Relaxed surfaces of Cu7Be8Ni2Pb (P4/nmm)

Miller indices refer to the conventional cell with roughly a = 3.7 Å, c = 28.1 Å. A slab's termination, or an adsorbate's site, needn't be the most stable one. Unless it was free, the lattice is the bulk crystal's, which may come from another functional.

A (001) slab (16 Be, 14 Cu, 4 Ni and 2 Pb atoms), relaxed in PBEsol:
36
Lattice="3.6959 0 0 0 3.6959 0 0 0 40.2283" pbc="T T F"
Pb 0.924 0.924 7.215
Cu 2.772 0.924 9.342
Cu 0.924 2.772 9.342
Be 0.924 0.924 10.706
Be 2.772 2.772 10.748
Ni 2.772 0.924 11.973
Ni 0.924 2.772 11.973
Be 0.924 0.924 13.214
Be 2.772 2.772 13.236
Cu 2.772 0.924 14.613
Cu 0.924 2.772 14.613
Be 0.924 0.924 16.005
Be 2.772 2.772 16.014
Cu 2.772 0.924 17.38
Cu 0.924 2.772 17.38
Be 0.924 0.924 18.739
Be 2.772 2.772 18.727
Cu 2.772 0.924 20.114
Cu 0.924 2.772 20.114
Be 0.924 0.924 21.501
Be 2.772 2.772 21.49
Cu 2.772 0.924 22.848
Cu 0.924 2.772 22.848
Be 0.924 0.924 24.214
Be 2.772 2.772 24.223
Cu 2.772 0.924 25.615
Cu 0.924 2.772 25.615
Be 0.924 0.924 26.992
Be 2.772 2.772 27.014
Ni 2.772 0.924 28.255
Ni 0.924 2.772 28.255
Be 0.924 0.924 29.48
Be 2.772 2.772 29.522
Cu 2.772 0.924 30.886
Cu 0.924 2.772 30.886
Pb 2.772 2.772 33.013
